Relaxed structures: I41md NbAs(101) on Cmcm Gd3NbO7(111)

3 cells of NbAs(101) on 1 of Gd3NbO7(111), with [11-1] along [1-10]; the film is strained by +3.5% and −4.9% in the plane and +1.4% along its normal. The learned potential PET-MAD placed the film on the substrate, for up to three pairs of terminations. DFT then relaxed up to 6 Å on each side of the interface, with the rest of the substrate held and the rest of the film rigid, and the same atoms of each slab alone.

The interface (24 As, 24 Gd, 32 Nb and 56 O atoms), relaxed in r2SCAN+rVV10:
136
Lattice="6.4488 0 0 -2.1691 9.66 0 0 0 46.08" pbc="T T F"
O 3.62 1.809 7.013
O 2.739 8.841 7.554
Gd -1.528 9.311 7.622
Gd 2.998 4.01 7.767
O 2 5.966 7.852
O 1.047 3.537 8.15
Nb 4.151 0.695 8.418
O -1.282 7.467 8.542
O 6.005 1.175 8.772
Gd 0.041 5.505 8.807
O 2.207 0.277 8.946
O 4.109 5.046 9.441
Gd 3.03 7.157 9.389
O 3.579 2.471 9.512
Gd 1.203 2.243 9.887
O 2.159 9.208 10.223
O 0.99 6.582 10.422
O -0.259 3.836 10.521
Nb 4.239 3.626 10.924
Gd 0.078 8.597 10.988
O 2.36 3.67 11.479
O 4.049 7.599 11.537
O 0.994 0.812 11.585
Gd 5.401 0.114 12.16
Gd 0.78 5.188 12.168
O 4.511 2.248 12.262
O 4.821 4.911 12.405
O 1.113 9.474 12.735
O -0.291 7.087 13.08
Gd 2.111 1.794 13.273
Nb 4.25 6.624 13.273
O 2.344 6.161 13.467
O 0.939 3.773 13.812
O 3.68 8.337 14.141
O -0.255 1.293 14.273
Gd 5.255 3.392 14.284
Gd 1.259 8.083 14.455
O 4.476 5.587 14.935
O 3.227 2.76 15.066
O -0.291 9.637 15.141
Gd 2.111 4.715 15.635
Nb 4.25 9.545 15.635
O 2.344 9.453 16.128
O 0.994 6.67 16.203
O -0.255 3.843 16.334
Gd 2.962 1.347 16.814
Gd -1.034 6.038 16.985
O 4.476 8.137 16.997
O 0.541 1.093 17.128
O 3.282 5.657 17.457
O 1.878 3.269 17.803
Nb -0.029 2.806 17.996
Gd 2.111 7.636 17.996
O 4.513 2.343 18.189
O 0.939 9.616 18.535
O -0.599 4.519 18.864
O -0.255 7.135 18.995
Gd -1.194 9.234 19.007
Gd 3.428 4.265 19.178
O 0.196 1.769 19.658
O 3.227 8.602 19.789
O 1.878 5.819 19.864
Gd 4.328 0.937 20.272
Nb -0.043 5.766 20.385
O 4.504 5.717 20.781
O 3.208 2.817 20.891
O -0.189 9.607 21.155
Gd 2.923 7.214 21.538
Gd 1.122 2.094 21.703
O 0.088 4.262 21.711
O 0.52 6.893 21.927
O 5.485 1.574 22.159
Gd 4.383 3.724 22.612
O 4.446 8.136 22.947
Nb -0.056 8.652 22.937
O 1.843 8.928 22.873
O 3.156 5.648 23.171
O 1.911 3.279 23.471
O 1.377 0.691 23.684
Gd 1.009 5.335 23.682
Gd 5.526 0.421 24.148
O 4.232 2.24 24.246
O -0.024 7.446 24.517
O -0.863 4.627 24.73
Nb 2.498 1.978 24.805
Gd 4.32 6.624 24.765
O 5.941 2.085 26.127
O 4.405 8.761 26.083
As 3.351 0.001 26.347
As 1.929 6.292 26.415
Nb -0.311 4.113 26.644
As 2.282 3.294 26.862
Nb -0.323 7.618 27.013
Nb 0.975 0.952 27.149
Nb 3.035 8.323 27.724
Nb 4.402 1.903 27.79
Nb 3.74 5.103 27.911
As -0.39 5.734 28.846
As 0.204 2.572 29.027
As -1.194 8.925 29.036
As 4.284 0.129 29.733
As 3.561 3.365 29.832
As 2.866 6.614 29.785
Nb 2.019 1.283 30.342
Nb 0.596 7.7 30.349
Nb 1.322 4.52 30.373
Nb 4.662 5.334 31.147
Nb 5.348 2.091 31.195
Nb 3.904 8.55 31.199
As 1.207 2.782 32.305
As 0.484 6.002 32.305
As -0.239 9.222 32.305
As 5.253 0.379 33.152
As 4.53 3.599 33.152
As 3.807 6.819 33.152
Nb 2.995 1.525 33.701
Nb 2.272 4.745 33.701
Nb 1.549 7.965 33.701
Nb -0.12 2.334 34.553
Nb -0.843 5.554 34.553
Nb -1.566 8.774 34.553
As 2.19 3.052 35.626
As 1.467 6.272 35.626
As 0.744 9.492 35.626
As 6.22 0.592 36.572
As 5.497 3.812 36.572
As 4.774 7.032 36.572
Nb 3.913 1.786 37.087
Nb 3.19 5.006 37.087
Nb 2.467 8.226 37.087
Nb 1.003 2.557 37.778
Nb 0.28 5.777 37.778
Nb -0.443 8.997 37.778
As 3.618 0.256 39.134
As 2.895 3.476 39.134
As 2.172 6.696 39.134

The slab of Cmcm Gd3NbO7(111) alone (24 Gd, 8 Nb and 56 O atoms), relaxed in r2SCAN+rVV10:
88
Lattice="6.4488 0 0 -2.1691 9.66 0 0 0 33.6" pbc="T T F"
O 3.62 1.809 7.136
O 2.739 8.841 7.677
Gd -1.528 9.311 7.745
Gd 2.998 4.01 7.89
O 2 5.966 7.975
O 1.047 3.537 8.273
Nb 4.151 0.695 8.541
O -1.282 7.467 8.665
O 6.005 1.175 8.895
Gd 0.041 5.505 8.93
O 2.207 0.277 9.069
Gd 3.03 7.157 9.511
O 3.579 2.471 9.635
O 4.109 5.046 9.564
Gd 1.203 2.243 10.01
O 2.159 9.208 10.345
O 0.99 6.582 10.545
O -0.259 3.836 10.644
Nb 4.239 3.626 11.047
Gd 0.078 8.597 11.111
O 2.36 3.67 11.602
O 0.994 0.812 11.708
O 4.049 7.599 11.659
Gd 5.401 0.114 12.283
Gd 0.78 5.188 12.291
O 4.511 2.248 12.384
O 4.821 4.911 12.528
O 1.113 9.474 12.857
O -0.291 7.087 13.203
Gd 2.111 1.794 13.396
Nb 4.25 6.624 13.396
O 2.344 6.161 13.59
O 0.939 3.773 13.935
O 3.68 8.337 14.264
O -0.255 1.293 14.396
Gd 5.255 3.392 14.407
Gd 1.259 8.083 14.578
O 4.476 5.587 15.058
O 3.227 2.76 15.189
O -0.291 9.637 15.264
Gd 2.111 4.715 15.758
Nb 4.25 9.545 15.758
O 0.994 6.67 16.326
O 2.344 9.453 16.251
O -0.255 3.843 16.457
Gd 2.962 1.347 16.937
Gd -1.034 6.038 17.108
O 4.476 8.137 17.12
O 0.541 1.093 17.251
O 3.282 5.657 17.58
O 1.878 3.269 17.925
Nb -0.029 2.806 18.119
Gd 2.111 7.636 18.119
O 4.513 2.343 18.312
O 0.939 9.616 18.658
O -0.599 4.519 18.987
O -0.255 7.135 19.118
Gd -1.194 9.234 19.129
Gd 3.428 4.265 19.301
O 0.196 1.769 19.781
O 3.227 8.602 19.911
O 1.878 5.819 19.987
Gd 4.232 0.881 20.542
Nb -0.017 5.749 20.463
O 3.125 2.817 20.985
O 4.52 5.6 21.01
O 1.954 0.043 21.244
Gd 2.944 7.189 21.64
Gd 1.095 2.133 21.826
O 0.261 4.291 21.794
O 0.545 6.932 21.958
O 5.41 1.828 22.405
Gd 4.37 3.871 22.734
O 1.898 9.088 22.678
O 4.579 8.133 22.912
Nb 0.014 8.629 22.965
O 3.067 5.844 23.422
O 2.181 3.31 23.683
Gd 0.939 5.309 23.732
O 1.446 0.64 23.951
Gd 5.508 0.283 24.243
O -0.995 4.713 24.436
O 0.207 7.479 24.47
Gd 4.486 6.767 24.845
Nb 2.34 2.009 25.068
O 4.122 1.689 25.268
O 3.418 8.372 25.607
O 1.476 2.545 26.468

The strained slab of I41md NbAs(101) alone (24 As and 24 Nb atoms), relaxed in r2SCAN+rVV10:
48
Lattice="6.4488 0 0 -2.1691 9.66 0 0 0 25.92" pbc="T T F"
As 2.581 3.082 6.66
As 1.858 6.302 6.66
As 1.135 9.522 6.66
Nb 1.093 1.034 7.257
Nb 0.37 4.254 7.257
Nb -0.353 7.474 7.257
Nb 4.394 1.819 7.984
Nb 3.671 5.039 7.984
Nb 2.948 8.259 7.984
As 0.222 2.519 9.125
As -0.501 5.739 9.125
As -1.224 8.959 9.125
As 4.278 0.109 9.954
As 3.555 3.329 9.954
As 2.833 6.549 9.954
Nb 2.015 1.252 10.502
Nb 1.292 4.472 10.502
Nb 0.569 7.692 10.502
Nb 5.35 2.07 11.342
Nb 4.627 5.29 11.342
Nb 3.904 8.51 11.342
As 1.196 2.75 12.462
As 0.473 5.97 12.462
As -0.25 9.19 12.462
As 5.241 0.347 13.309
As 4.518 3.567 13.309
As 3.795 6.787 13.309
Nb 2.984 1.492 13.859
Nb 2.261 4.713 13.859
Nb 1.538 7.933 13.859
Nb -0.131 2.302 14.711
Nb -0.854 5.522 14.711
Nb -1.577 8.742 14.711
As 2.179 3.02 15.784
As 1.456 6.24 15.784
As 0.733 9.46 15.784
As 6.209 0.559 16.73
As 5.486 3.779 16.73
As 4.763 6.999 16.73
Nb 3.902 1.753 17.244
Nb 3.179 4.973 17.244
Nb 2.456 8.193 17.244
Nb 0.992 2.525 17.936
Nb 0.268 5.745 17.936
Nb -0.455 8.965 17.936
As 3.607 0.223 19.292
As 2.884 3.443 19.292
As 2.161 6.663 19.292

The interface (24 As, 24 Gd, 32 Nb and 56 O atoms), relaxed in r2SCAN+rVV10:
136
Lattice="6.4488 0 0 -2.1691 9.66 0 0 0 46.08" pbc="T T F"
O -0.547 3.801 6.603
O 2.729 4.228 6.944
O 0.701 6.841 7.022
Nb 4.372 3.713 7.539
Gd -0.27 8.419 7.883
Gd 0.955 5.072 7.995
O 3.994 7.755 8.122
O 0.953 0.798 8.181
O 4.264 2.256 8.729
Gd 5.465 0.259 8.882
O 4.947 4.942 8.866
O 1.202 9.41 9.183
Nb 4.143 6.655 9.667
Gd 2.037 1.689 9.841
O -0.462 7.234 9.809
O 2.272 6.145 9.903
O 0.993 3.709 9.986
O 3.608 8.348 10.626
O 6.117 1.331 10.771
Gd 5.353 3.485 10.764
Gd 1.245 8.065 10.939
O 4.394 5.534 11.396
O 3.272 2.782 11.534
O 1.875 0.033 11.558
Gd 2.231 4.775 11.954
Nb 4.228 9.53 12.103
O 0.994 6.67 12.634
O 2.344 9.453 12.559
O -0.255 3.843 12.764
Gd 2.962 1.347 13.244
Gd -1.034 6.038 13.416
O 4.476 8.137 13.427
O 0.541 1.093 13.558
O 3.282 5.657 13.888
O 1.878 3.269 14.233
Nb -0.029 2.806 14.426
Gd 2.111 7.636 14.426
O 4.513 2.343 14.62
O 0.939 9.616 14.965
O -0.599 4.519 15.294
O -0.255 7.135 15.426
Gd -1.194 9.234 15.437
Gd 3.428 4.265 15.608
O 0.196 1.769 16.089
O 3.227 8.602 16.219
O 1.878 5.819 16.294
Gd 4.28 0.897 16.788
Nb -0.029 5.727 16.788
O 4.513 5.635 17.281
O 3.163 2.852 17.357
O 1.914 0.025 17.487
Gd 2.962 7.189 17.967
Gd 1.135 2.22 18.139
O 0.196 4.319 18.15
O 0.541 6.935 18.281
O 5.451 1.839 18.61
O 1.878 9.111 18.956
Gd 4.28 3.818 19.149
Nb -0.029 8.648 19.149
O 4.513 8.185 19.343
O 3.108 5.798 19.688
O 1.582 0.724 19.974
O 1.888 3.372 20.169
Gd 0.961 5.506 20.249
Gd 5.603 0.396 20.284
O 4.037 1.976 20.92
O -1.067 4.787 20.895
O 0.253 7.717 20.87
Nb 2.158 1.977 21.455
Gd 4.159 6.672 21.554
O 0.255 1.739 21.92
O 3.165 8.728 22.164
O 1.983 6.072 22.312
Gd 5.118 3.247 22.561
O 2.354 0.501 22.893
O 2.712 3.084 22.953
Gd 1.135 8.099 23.058
O -1.031 7.604 23.419
O 4.051 5.153 23.483
Gd 0.211 0.093 23.634
O 0.352 4.346 23.578
Nb 2.142 4.831 23.973
O 5.141 1.624 24.069
Gd 3.203 1.645 24.793
Gd -0.815 5.897 24.763
O 1.501 6.262 25.122
O 1.013 9.155 25.387
O 2.399 3.67 25.545
As 0.3 0.825 26.75
As -0.548 4.034 26.94
As -1.124 7.316 27.135
Nb 0.506 9.36 27.247
Nb 1.8 2.92 27.399
Nb 1.158 6.138 27.378
Nb 4.902 2.07 28.261
Nb 4.197 5.335 28.317
Nb 3.482 8.583 28.262
As 2.595 1.395 29.322
As 1.874 4.637 29.326
As 1.173 7.85 29.316
As 5.742 0.598 30.223
As 5.006 3.791 30.217
As 4.276 7.044 30.242
Nb 0.831 2.667 30.734
Nb 0.088 5.888 30.733
Nb -0.621 9.109 30.734
Nb 3.918 1.842 31.57
Nb 3.197 5.06 31.575
Nb 2.47 8.292 31.572
As 1.627 1.166 32.694
As 0.904 4.386 32.694
As 0.181 7.606 32.694
As 4.754 0.348 33.541
As 4.031 3.568 33.541
As 3.308 6.788 33.541
Nb -0.161 2.423 34.09
Nb -0.884 5.643 34.09
Nb -1.607 8.863 34.09
Nb 2.955 1.613 34.942
Nb 2.232 4.833 34.942
Nb 1.509 8.053 34.942
As 0.645 0.896 36.015
As -0.078 4.116 36.015
As -0.801 7.336 36.015
As 3.787 0.136 36.961
As 3.064 3.356 36.961
As 2.341 6.576 36.961
Nb 5.37 2.162 37.476
Nb 4.647 5.382 37.476
Nb 3.924 8.602 37.476
Nb 1.832 1.39 38.167
Nb 1.109 4.61 38.167
Nb 0.386 7.83 38.167
As -0.06 0.472 39.523
As -0.783 3.692 39.523
As -1.506 6.912 39.523

The slab of Cmcm Gd3NbO7(111) alone (24 Gd, 8 Nb and 56 O atoms), relaxed in r2SCAN+rVV10:
88
Lattice="6.4488 0 0 -2.1691 9.66 0 0 0 32" pbc="T T F"
O -0.547 3.801 6.576
O 2.729 4.228 6.917
O 0.701 6.841 6.995
Nb 4.372 3.713 7.512
Gd -0.27 8.419 7.856
Gd 0.955 5.072 7.968
O 3.994 7.755 8.095
O 0.953 0.798 8.153
O 4.264 2.256 8.701
O 4.947 4.942 8.839
Gd 5.465 0.259 8.855
O 1.202 9.41 9.155
Nb 4.143 6.655 9.64
Gd 2.037 1.689 9.814
O -0.462 7.234 9.782
O 2.272 6.145 9.876
O 0.993 3.709 9.959
O 3.608 8.348 10.599
O 6.117 1.331 10.744
Gd 5.353 3.485 10.736
Gd 1.245 8.065 10.912
O 4.394 5.534 11.369
O 1.875 0.033 11.531
O 3.272 2.782 11.507
Gd 2.231 4.775 11.927
Nb 4.228 9.53 12.076
O 2.344 9.453 12.531
O 0.994 6.67 12.607
O -0.255 3.843 12.737
Gd 2.962 1.347 13.217
Gd -1.034 6.038 13.389
O 4.476 8.137 13.4
O 0.541 1.093 13.531
O 3.282 5.657 13.861
O 1.878 3.269 14.206
Nb -0.029 2.806 14.399
Gd 2.111 7.636 14.399
O 4.513 2.343 14.593
O 0.939 9.616 14.938
O -0.599 4.519 15.268
O -0.255 7.135 15.399
Gd -1.194 9.234 15.41
Gd 3.428 4.265 15.581
O 0.196 1.769 16.061
O 3.227 8.602 16.192
O 1.878 5.819 16.267
Gd 4.28 0.897 16.761
Nb -0.029 5.727 16.761
O 3.163 2.852 17.33
O 4.513 5.635 17.254
O 1.914 0.025 17.46
Gd 2.962 7.189 17.94
Gd 1.135 2.22 18.111
O 0.196 4.319 18.123
O 0.541 6.935 18.254
O 5.451 1.839 18.583
O 1.878 9.111 18.929
Gd 4.28 3.818 19.122
Nb -0.029 8.648 19.122
O 4.513 8.185 19.316
O 3.108 5.798 19.661
O 1.576 0.71 19.991
O 1.947 3.33 20.076
Gd 0.969 5.414 20.167
Gd 5.617 0.431 20.297
O 0.171 7.602 20.812
O -1.044 4.716 20.934
O 4.076 2.033 20.977
Nb 2.194 1.986 21.471
Gd 4.206 6.657 21.491
O 0.265 1.833 21.983
O 3.189 8.671 22.06
O 2.007 5.966 22.162
Gd 5.117 3.275 22.708
O 2.438 0.515 22.767
Gd 1.144 8.054 22.766
O 2.624 3.192 22.964
O 4.133 5.316 23.507
O -1.006 7.636 23.454
Gd 0.249 0.163 23.67
O 0.287 4.401 23.943
Nb 2.162 5.017 23.981
O 4.948 1.512 24.195
O 1.442 6.671 24.69
Gd -0.776 6.099 24.844
Gd 2.928 1.86 24.867
O 1.462 0.469 25.406
O 2.773 4.087 25.477

The interface (24 As, 24 Gd, 32 Nb and 56 O atoms), relaxed in r2SCAN+rVV10:
136
Lattice="6.4488 0 0 -2.1691 9.66 0 0 0 44.8" pbc="T T F"
O 3.62 1.809 6.511
O 2.739 8.841 7.051
Gd -1.528 9.311 7.119
Gd 2.998 4.01 7.264
O 2 5.966 7.349
O 1.047 3.537 7.647
Nb 4.151 0.695 7.915
O -1.282 7.467 8.039
O 6.005 1.175 8.269
Gd 0.041 5.505 8.304
O 2.207 0.277 8.443
O 4.109 5.046 8.938
Gd 3.03 7.157 8.886
O 3.579 2.471 9.009
Gd 1.203 2.243 9.384
O 2.159 9.208 9.72
O 0.99 6.582 9.919
O -0.259 3.836 10.018
Nb 4.239 3.626 10.421
Gd 0.078 8.597 10.486
O 2.36 3.67 10.976
O 4.049 7.599 11.034
O 0.994 0.812 11.082
Gd 5.401 0.114 11.657
Gd 0.78 5.188 11.665
O 4.511 2.248 11.759
O 4.821 4.911 11.902
O 1.113 9.474 12.232
O -0.291 7.087 12.577
Gd 2.111 1.794 12.77
Nb 4.25 6.624 12.77
O 2.344 6.161 12.964
O 0.939 3.773 13.309
O 3.68 8.337 13.639
O -0.255 1.293 13.77
Gd 5.255 3.392 13.781
Gd 1.259 8.083 13.952
O 4.476 5.587 14.433
O 3.227 2.76 14.563
O -0.291 9.637 14.638
Gd 2.111 4.715 15.132
Nb 4.25 9.545 15.132
O 2.344 9.453 15.625
O 0.994 6.67 15.701
O -0.255 3.843 15.831
Gd 2.962 1.347 16.311
Gd -1.034 6.038 16.483
O 4.476 8.137 16.494
O 0.541 1.093 16.625
O 3.282 5.657 16.954
O 1.878 3.269 17.3
Nb -0.029 2.806 17.493
Gd 2.111 7.636 17.493
O 4.513 2.343 17.687
O 0.939 9.616 18.032
O -0.599 4.519 18.361
O -0.255 7.135 18.492
Gd -1.194 9.234 18.504
Gd 3.428 4.265 18.675
O 0.196 1.769 19.155
O 3.227 8.602 19.286
O 1.878 5.819 19.361
Gd 4.272 0.907 19.838
Nb -0.04 5.741 19.854
O 4.516 5.684 20.342
O 3.183 2.825 20.404
O -0.184 9.655 20.56
Gd 2.948 7.203 21.032
Gd 1.13 2.156 21.166
O 0.191 4.297 21.195
O 0.552 6.953 21.326
O 5.475 1.748 21.756
O 1.874 9.075 22.248
Gd 4.322 3.718 22.291
Nb 0.007 8.645 22.304
O 4.466 8.228 22.42
O 3.052 5.793 22.775
O 1.525 0.735 23.078
O 1.941 3.317 23.08
Gd 0.903 5.378 23.148
Gd 5.63 0.453 23.606
O 0.077 7.473 23.817
O -1.04 4.794 23.868
O 4.086 2.054 24.076
Gd 4.405 6.706 24.242
Nb 2.245 2.019 24.429
O 0.635 1.493 25.386
O 3.847 8.653 25.374
As 3.16 0.068 26.236
As 2.387 3.807 26.34
As 1.688 6.651 26.291
As 3.949 9.023 27.113
As 5.366 2.721 27.196
As 4.694 5.903 27.174
Nb 1.271 1.543 27.423
Nb 0.435 4.731 27.747
Nb -0.19 7.896 27.681
Nb 4.312 0.71 28.448
Nb 3.594 3.936 28.597
Nb 2.844 7.092 28.575
As 2.006 0.047 29.58
As 1.29 3.174 29.619
As 0.572 6.446 29.675
As 4.434 2.399 30.504
As 3.718 5.64 30.54
As 2.967 8.867 30.469
Nb 0.238 1.26 31.02
Nb -0.486 4.476 31.026
Nb -1.21 7.728 31.015
Nb 3.333 0.449 31.869
Nb 2.61 3.669 31.869
Nb 1.887 6.889 31.869
As 0.314 2.988 32.99
As -0.409 6.208 32.99
As -1.132 9.428 32.99
As 3.359 2.159 33.849
As 2.636 5.379 33.849
As 1.913 8.599 33.849
Nb 5.633 1.012 34.282
Nb 4.909 4.232 34.282
Nb 4.186 7.452 34.282
Nb 2.329 0.202 35.289
Nb 1.606 3.422 35.289
Nb 0.883 6.642 35.289
As 5.702 2.716 36.16
As 4.98 5.936 36.16
As 4.257 9.156 36.16
As 2.433 1.933 37.393
As 1.71 5.153 37.393
As 0.987 8.373 37.393
Nb 4.839 0.817 37.672
Nb 4.116 4.037 37.672
Nb 3.393 7.257 37.672
Nb 0.254 3.122 38.37
Nb -0.469 6.342 38.37
Nb -1.192 9.562 38.37

The strained slab of I41md NbAs(101) alone (24 As and 24 Nb atoms), relaxed in r2SCAN+rVV10:
48
Lattice="6.4488 0 0 -2.1691 9.66 0 0 0 25.6" pbc="T T F"
As 3.052 0.268 6.754
As 2.329 3.485 6.754
As 1.605 6.706 6.754
As 5.407 2.618 7.605
As 4.684 5.838 7.607
As 3.961 9.058 7.605
Nb 1.179 1.464 8.184
Nb 0.457 4.684 8.183
Nb -0.266 7.905 8.183
Nb 4.29 0.65 8.957
Nb 3.567 3.87 8.957
Nb 2.844 7.09 8.957
As 1.293 3.191 10.131
As 0.57 6.411 10.131
As -0.153 9.63 10.131
As 4.415 2.372 10.966
As 3.692 5.592 10.966
As 2.969 8.812 10.966
Nb 0.231 1.232 11.521
Nb -0.492 4.452 11.521
Nb -1.215 7.673 11.521
Nb 3.342 0.415 12.36
Nb 2.619 3.635 12.36
Nb 1.896 6.855 12.36
As 0.323 2.954 13.482
As -0.4 6.174 13.482
As -1.123 9.394 13.482
As 3.368 2.125 14.34
As 2.645 5.345 14.34
As 1.922 8.565 14.34
Nb 5.642 0.978 14.773
Nb 4.918 4.198 14.773
Nb 4.196 7.418 14.773
Nb 2.338 0.168 15.781
Nb 1.615 3.388 15.781
Nb 0.892 6.608 15.781
As 5.712 2.682 16.651
As 4.989 5.902 16.651
As 4.266 9.122 16.651
As 2.442 1.899 17.884
As 1.719 5.119 17.884
As 0.996 8.339 17.884
Nb 4.848 0.783 18.163
Nb 4.125 4.003 18.163
Nb 3.402 7.223 18.163
Nb 0.264 3.087 18.861
Nb -0.459 6.307 18.861
Nb -1.182 9.527 18.861
